Relaxed structures: amorphous Ti68Zr32 oxide

A learned potential made each cell by melting and quenching, and DFT then relaxed it at 0 K.

A cell of the glass, with its volume free (O68Ti23Zr11), relaxed in r2SCAN+rVV10:
102
Lattice="10.5891 0 0 0 10.5891 0 0 0 10.5891" pbc="T T T"
O 8.735 7.176 0
O 5.432 1.283 0.607
Zr 5.722 9.84 0.575
O 8.148 1.794 0.657
O 10.4 5.506 0.742
O 4.594 8.228 0.655
O 0.586 7.974 0.801
O 6.406 6.009 0.873
O 7.533 9.174 0.981
O 1.26 1.785 1.099
Zr 6.617 2.892 1.135
Zr 3.092 1.065 1.346
Ti 9.837 1.728 1.345
O 2.809 6.904 1.447
O 2.08 4.272 1.495
O 10.062 10.529 1.466
Ti 4.744 6.592 1.64
O 2.112 9.78 1.59
Zr 8.473 5.831 1.664
Zr 1.125 6.09 2.248
Ti 0.518 9.304 2.283
O 4.221 2.495 2.524
O 7.314 4.322 2.644
O 4.41 5.136 2.729
O 5.689 10.072 2.681
O 8.52 7.448 2.79
O 9.406 2.457 3.041
O 5.815 7.419 2.991
Ti 7.389 8.847 3.045
O 6.696 1.913 3.121
O 9.921 5.103 3.132
Ti 3.21 3.946 3.237
O 3.238 0.487 3.519
O 0.951 7.759 3.536
Ti 5.123 0.92 3.639
O 8.632 10.05 3.593
O 1.689 2.621 3.714
O 0.642 10.348 3.892
Ti 7.72 3.168 3.959
O 1.779 5.224 4.003
O 3.614 7.345 4.411
Zr 0.104 3.759 4.454
Ti 1.808 0.996 4.592
Ti 5.38 7.479 4.848
O 6.75 8.795 4.88
Ti 9.552 0.251 4.958
O 3.702 3.768 5.088
Ti 1.969 7.326 5.11
O 5.337 0.635 5.32
O 10.555 1.709 5.301
O 8.817 3.605 5.408
O 6.392 3.217 5.553
O 5.774 5.836 5.66
O 8.004 0.884 5.894
O 2.228 8.868 6.031
O 8.326 6.625 6.224
O 0.312 6.782 6.207
Ti 4.941 4.034 6.268
O 2.14 1.18 6.404
O 10.169 9.75 6.354
O 0.983 3.977 6.451
O 4.936 8.511 6.509
Ti 9.38 8.017 6.768
Zr 6.266 10.163 6.79
Ti 7.795 2.471 6.891
O 2.683 6.158 6.855
Ti 7.005 5.929 7.182
Ti 2.179 2.774 7.385
Ti 1.013 5.583 7.416
O 7.878 8.984 7.373
Ti 3.393 9.097 7.462
O 4.038 2.834 7.573
O 4.317 0.051 7.747
O 6.473 1.584 7.83
O 7.522 4.295 7.914
O 5.054 5.227 7.938
O 9.223 2.374 8.045
Zr 0.39 0.174 8.103
O 9.875 7.883 8.471
O 1.315 1.912 8.706
O 10.11 5.242 8.67
Ti 3.472 5.97 8.719
O 1.801 9.539 8.724
O 2.161 4.369 8.774
O 6.909 6.77 8.78
O 3.801 7.844 8.8
Zr 4.811 1.557 9.138
Ti 9.13 3.8 9.223
O 6.391 9.937 9.234
O 1.652 6.743 9.317
O 9.551 10.362 9.327
Zr 8.177 8.895 9.52
Ti 6.154 5.22 9.754
O 5.723 3.388 9.914
Ti 10.457 6.799 10.021
O 3.271 2.473 10.343
O 4.335 5.675 10.31
O 3.707 10.436 10.369
O 10.293 3.09 10.477
Ti 1.678 3.34 10.538
Zr 2.626 8.471 10.547
O 7.906 4.385 10.56

A cell of the glass, with its volume free (O68Ti23Zr11), relaxed in r2SCAN+rVV10:
102
Lattice="10.6823 0 0 0 10.6823 0 0 0 10.6823" pbc="T T T"
O 0.425 3.744 0.1
O 7.14 4.286 0.325
Ti 4.996 8.047 0.252
O 1.999 6.046 0.529
O 5.388 6.283 0.583
O 1.179 9.147 0.62
O 9.828 6.132 0.693
O 4.78 3.835 0.93
Ti 7.916 9.072 0.892
O 1.274 1.58 1.018
O 6.783 1.583 1.027
Ti 2.467 10.641 1.031
O 9.384 10.35 1.219
O 6.091 9.021 1.427
O 3.5 7.738 1.484
O 9.158 2.248 1.553
Ti 0.172 2.962 1.83
O 7.536 6.023 1.915
Ti 6.054 4.95 1.987
O 3.882 10.64 2.074
O 8.891 8.207 2.24
Ti 10.529 9.208 2.234
O 2.114 4.335 2.525
O 1.445 10.26 2.673
Zr 9.336 6.233 2.805
Zr 2.393 6.559 2.758
O 0.559 7.323 2.839
Ti 7.449 1.972 2.913
O 6.672 3.56 3.008
O 10.14 4.299 3.074
O 4.566 5.397 3.215
Zr 4.996 9.496 3.343
O 0.542 1.993 3.414
O 6.267 0.672 3.614
Ti 3.147 3.955 3.905
O 10.083 9.809 3.939
O 4.116 2.406 4.036
O 5.881 7.755 3.963
O 3.306 8.103 4.024
Ti 0.73 0.303 4.193
O 8.562 2.178 4.336
O 8.472 6.349 4.593
O 2.742 5.663 4.747
Ti 4.768 6.67 4.795
Zr 10.23 3.09 4.886
Ti 5.094 1.339 5.112
O 2.285 0.153 5.224
O 4.668 10.176 5.19
O 1.919 3.312 5.264
O 0.188 1.288 5.798
O 0.006 4.784 5.911
O 6.271 2.383 5.952
O 5.879 5.758 5.99
Zr 2.723 8.88 5.983
Ti 7.733 6.28 6.2
Ti 2.107 1.723 6.426
O 4.243 7.573 6.406
Ti 1.817 5.138 6.575
O 1.619 7.027 6.623
O 0.669 9.255 6.638
O 3.912 1.801 6.824
O 7.979 4.499 6.793
O 8.412 0.266 7.003
O 6.964 7.861 6.978
O 3.619 4.977 7.141
O 9.401 6.644 7.17
O 9.588 2.719 7.306
Zr 7.551 2.043 7.392
Zr 10.331 0.14 7.58
Ti 9.667 4.574 7.56
Ti 0.098 7.71 7.642
O 1.976 3.169 7.711
O 3.31 9.695 7.661
O 6.188 0.238 7.901
Zr 5.211 6.619 7.939
O 1.493 0.877 7.993
Ti 3.853 3.396 8.149
Zr 7.461 9.334 8.249
O 0.76 5.207 8.262
O 9.558 9.071 8.35
O 6.981 6.097 8.846
Zr 4.422 10.63 8.876
O 5.044 2.168 9.13
O 5.01 4.688 9.07
O 5.603 8.643 9.171
O 9.251 4.971 9.348
O 7.699 2.315 9.426
O 0.812 7.424 9.366
O 10.152 1.124 9.546
O 3.713 6.891 9.488
Zr 1.403 2.155 9.692
O 2.867 3.734 9.811
O 2.984 0.962 10.092
O 7.697 10.369 10.121
Ti 0.318 5.512 10.162
Ti 7.922 5.863 10.347
O 7.974 7.837 10.333
O 3.548 9.331 10.414
Ti 6.129 2.802 10.539
Ti 3.894 5.111 10.481
Ti 2.232 7.862 10.478
Ti 8.683 1.164 10.675

A cell of the glass, with its volume free (O68Ti23Zr11), relaxed in r2SCAN+rVV10:
102
Lattice="10.6132 0 0 0 10.6132 0 0 0 10.6132" pbc="T T T"
Ti 1.63 4.477 0.024
O 4.634 1.866 0.318
Zr 9.619 1.563 0.371
O 1.38 8.597 0.418
O 7.63 1.141 0.574
Ti 2.603 1.704 0.669
O 7.694 8.972 0.914
O 0.206 5.104 1.045
O 0.982 0.853 1.083
Ti 3.924 6.655 1.069
O 6.409 3.405 1.489
Ti 0.376 9.638 1.474
O 2.404 3.489 1.603
O 8.395 5.401 1.746
O 5.604 7.497 1.759
O 4.674 5.164 1.932
Ti 7.612 10.411 2.033
O 9.834 2.743 2.16
O 3.26 0.915 2.338
Zr 5.202 1.742 2.313
O 5.722 10.271 2.306
O 9.487 0.236 2.371
O 2.771 6.79 2.416
Zr 6.607 5.379 2.623
O 10.255 7.864 2.578
Zr 10.027 4.703 2.898
O 1.696 9.25 2.881
O 7.046 1.507 3.248
Zr 3.175 4.606 3.295
Ti 1.205 7.473 3.417
Zr 5.765 8.585 3.566
O 7.726 9.326 3.575
Ti 10.074 1.631 3.702
O 4.649 3.056 3.704
O 1.215 5.445 3.741
Ti 2.611 10.559 3.825
O 6.894 6.905 3.915
O 1.064 0.974 4.01
O 3.883 8.902 4.151
O 7.374 4.172 4.253
O 9.229 5.914 4.331
Zr 8.962 7.939 4.42
O 10.345 3.384 4.525
O 4.271 5.66 4.704
Ti 7.176 2.427 4.782
O 4.036 0.623 4.878
O 2.521 3.365 4.928
O 0.493 7.925 5.023
O 8.753 1.441 5.066
Ti 3.88 2.304 5.715
Ti 0.972 4.076 5.811
O 5.991 9.193 5.77
O 2.136 9.774 5.77
O 9.181 9.38 5.89
O 5.807 2.113 5.979
Zr 8.28 5.268 6.092
Ti 3.959 9.419 6.058
O 8.015 7.281 6.234
Ti 4.117 5.681 6.487
O 3.765 7.654 6.545
Ti 0.401 9.365 6.509
O 0.143 0.65 6.612
O 10.298 5.3 6.557
O 2.191 5.475 6.718
O 7.913 3.19 6.804
O 6.255 5.232 6.775
O 4.275 3.797 6.995
Ti 7.377 8.943 6.957
O 0.834 2.975 7.121
Zr 9.008 1.395 7.227
O 3.221 1.472 7.199
Ti 6.011 3.367 7.529
O 10.501 7.851 7.632
O 7.786 10.558 7.703
Ti 0.795 6.214 7.779
O 4.205 9.685 7.97
Zr 1.476 1.317 8.242
O 8.313 5.572 8.325
O 4.621 6.248 8.325
O 1.059 9.882 8.293
Ti 3.723 7.87 8.548
O 6.679 8.061 8.522
Ti 6.57 6.09 8.631
O 6.007 1.85 8.712
O 2.013 7.427 8.764
O 10.024 1.57 8.984
O 6.179 4.218 9.229
O 0.423 5.127 9.198
Ti 4.71 0.549 9.26
Ti 0.313 8.628 9.525
O 2.869 0.568 9.769
O 1.688 2.763 9.885
O 9.712 7.372 10.072
O 5.726 10.054 10.108
O 8.537 3.364 10.305
Zr 9.115 5.554 10.322
O 4.367 7.933 10.305
Ti 6.771 2.833 10.445
O 6.956 6.411 10.422
O 3.02 5.551 10.485
O 9.97 9.969 10.52
Ti 6.338 8.305 10.578

A cell of the glass, with its volume free (O68Ti23Zr11), relaxed in r2SCAN+rVV10:
102
Lattice="10.654 0 0 0 10.654 0 0 0 10.654" pbc="T T T"
Ti 4.219 6.528 0.104
O 6.69 3.499 0.231
O 3.288 8.208 0.177
Ti 10.309 0.015 0.333
O 5.73 7.767 0.33
O 1.306 9.696 0.514
O 1.32 3.84 0.644
Zr 7.737 8.013 0.753
Zr 10.643 5.128 1.091
O 4.389 10.521 1.107
O 8.302 6.012 1.285
Ti 7.837 4.248 1.37
O 0.881 7.08 1.398
O 4.409 5.433 1.484
O 10.405 0.811 1.942
Zr 2.774 9.389 1.928
O 9.44 3.602 2.08
O 7.193 9.356 2.132
O 5.094 2.636 2.324
Ti 4.443 0.994 2.556
Ti 4.607 4.355 2.933
O 2.795 0.445 3.019
O 6.764 4.343 2.972
O 4.642 8.656 3.005
O 7.909 1.741 3.057
Ti 9.64 1.97 3.089
O 2.867 3.889 3.162
O 9.65 8.085 3.172
O 0.442 5.368 3.258
Ti 0.55 7.257 3.299
O 2.217 8.144 3.412
Ti 6.334 9.267 3.687
O 5.694 0.525 3.824
O 5.053 5.853 4.023
O 7.057 7.468 4.092
Ti 6.56 2.295 4.261
Ti 1.629 4.297 4.379
Ti 6.944 5.602 4.43
O 10.574 3.13 4.477
Zr 3.896 7.532 4.584
O 10.039 0.738 4.663
O 5.029 3.139 4.903
O 2.594 5.862 4.9
O 8.868 5.984 4.87
O 7.825 9.86 4.852
O 7.872 3.721 5.092
Zr 8.877 8.036 5.184
O 0.377 7.685 5.281
O 2.145 2.678 5.495
O 5.222 8.878 5.478
Ti 9.721 4.535 5.564
Ti 0.569 1.576 5.791
O 7.179 1.63 5.903
Ti 8.579 0.395 6.044
O 2.714 8.759 5.999
O 0.739 4.975 6.086
O 6.478 5.366 6.178
O 9.736 9.425 6.517
O 4.348 0.632 6.556
Zr 3.884 2.547 6.628
O 1.37 0.107 6.726
O 4.215 6.683 6.651
Ti 0.953 8.668 6.744
Ti 2.512 5.924 6.818
O 7.546 7.911 6.888
Ti 4.22 9.532 6.857
O 9.928 1.753 6.999
Ti 7.277 3.649 6.978
O 9.089 4.349 7.268
O 3.052 4.406 7.565
O 9.723 6.959 7.629
O 5.537 3.209 7.685
Zr 6.094 6.746 7.678
O 1.703 7.252 7.85
O 7.969 10.556 7.766
O 5.229 8.605 8.197
O 2.643 1.976 8.315
Zr 8.832 8.753 8.425
Ti 1.79 0.407 8.531
O 7.878 2.454 8.454
O 7.185 4.978 8.461
O 0.474 3.578 8.622
O 0.405 9.193 8.639
Ti 9.085 5.729 8.778
O 3.197 9.945 8.754
Ti 9.719 2.623 9.138
Ti 7.322 0.801 9.289
O 5.092 5.772 9.327
O 7.898 7.127 9.39
O 5.566 0.85 9.484
Zr 2.265 3.878 9.531
Ti 5.645 3.928 9.462
O 0.473 1.168 9.683
O 7.169 9.581 9.909
O 2.546 5.955 9.979
O 10.494 6.251 9.958
Zr 1.284 7.749 10.018
Zr 5.023 9.58 10.002
O 4.114 3.359 10.112
O 9.213 4.096 10.247
O 8.822 1.136 10.38
O 9.464 8.984 10.649

A cell of the glass, with its volume free (O68Ti23Zr11), relaxed in r2SCAN+rVV10:
102
Lattice="10.499 0 0 0 10.499 0 0 0 10.499" pbc="T T T"
Ti 0.333 4.046 0.127
Ti 1.647 9.887 0.149
O 3.518 9.481 0.349
O 6.745 4.792 0.439
Ti 10.003 6.964 0.437
O 8.725 8.479 0.541
O 3.827 4.331 0.696
O 7.532 1.975 0.797
O 5.223 7.671 1.129
O 2.16 0.934 1.24
O 0.046 10.264 1.173
O 4.998 1.044 1.39
Zr 3.495 2.481 1.488
O 10.177 5.248 1.521
O 1.499 3.269 1.555
Zr 3.815 6.145 1.576
Ti 0.394 1.529 1.786
Zr 8.113 4.154 1.807
O 0.171 7.684 2.131
Ti 4.224 9.372 2.128
O 2.869 7.932 2.35
Ti 6.701 1.133 2.375
O 9.802 2.968 2.416
O 8.023 6.126 2.438
O 6.069 9.66 2.609
O 2.199 5.476 2.7
O 5.336 5.619 2.834
O 8.331 0.502 2.95
O 6.699 3.11 2.897
Zr 6.579 7.584 2.855
Zr 9.924 9.435 3.042
Ti 0.74 4.257 3.184
O 4.059 3.158 3.355
Ti 1.455 7.198 3.415
O 0.61 0.755 3.468
O 8.335 8.365 3.476
O 3.663 10.401 3.491
Ti 5.4 4.105 3.959
O 4.832 8.121 3.978
O 6.06 1.1 4.214
O 0.23 5.813 4.237
Ti 8.724 6.28 4.24
O 0.714 8.507 4.424
O 1.225 3.2 4.522
O 8.473 4.552 4.497
O 6.931 6.739 4.794
Ti 4.947 10.083 4.814
O 9.252 2.141 5.042
Zr 7.875 0.547 5.056
O 2.398 6.712 5.173
O 4.574 5.311 5.306
O 9.631 10.116 5.277
Ti 4.122 7.199 5.422
Zr 0.592 1.376 5.487
O 6.634 9.434 5.679
O 6.332 3.598 5.788
O 9.188 7.339 5.762
O 3.717 9.108 5.968
O 4.548 0.863 6.274
Zr 8.572 3.548 6.366
Ti 1.148 5.729 6.375
Ti 10.276 8.732 6.454
O 1.227 9.931 6.586
O 7.442 1.586 6.687
O 10.295 4.656 6.712
Zr 7.337 7.722 6.693
Ti 5.627 5.12 6.902
O 5.194 7.078 6.925
O 2.186 1.606 7.03
Ti 5.697 2.082 7.021
O 7.431 5.623 7.174
O 0.737 7.253 7.338
Ti 2.994 10.255 7.279
O 10.161 2.052 7.391
O 4.554 3.501 7.481
O 2.481 5.491 7.705
O 8.891 8.869 7.703
O 7.856 3.488 8.341
O 2.962 8.407 8.329
Ti 1.048 1.924 8.527
O 4.454 10.231 8.573
O 6.672 8.013 8.681
O 6.252 1.722 8.846
O 5.491 5.323 8.808
Ti 1.881 7.043 8.896
O 1.696 0.197 9.069
Zr 3.655 4.297 9.137
O 1.653 3.52 9.23
O 8.616 0.36 9.332
Ti 7.488 5.117 9.34
Zr 4.795 8.272 9.481
Ti 7.96 9.176 9.582
Ti 8.331 2.087 9.672
O 8.712 6.414 9.677
Ti 5.151 0.812 9.906
O 3.883 2.245 9.899
O 0.742 5.764 9.913
O 3.436 6.559 9.987
O 0.884 8.19 10.121
O 10.407 2.052 10.247
O 8.976 3.928 10.338
O 6.272 9.792 10.295
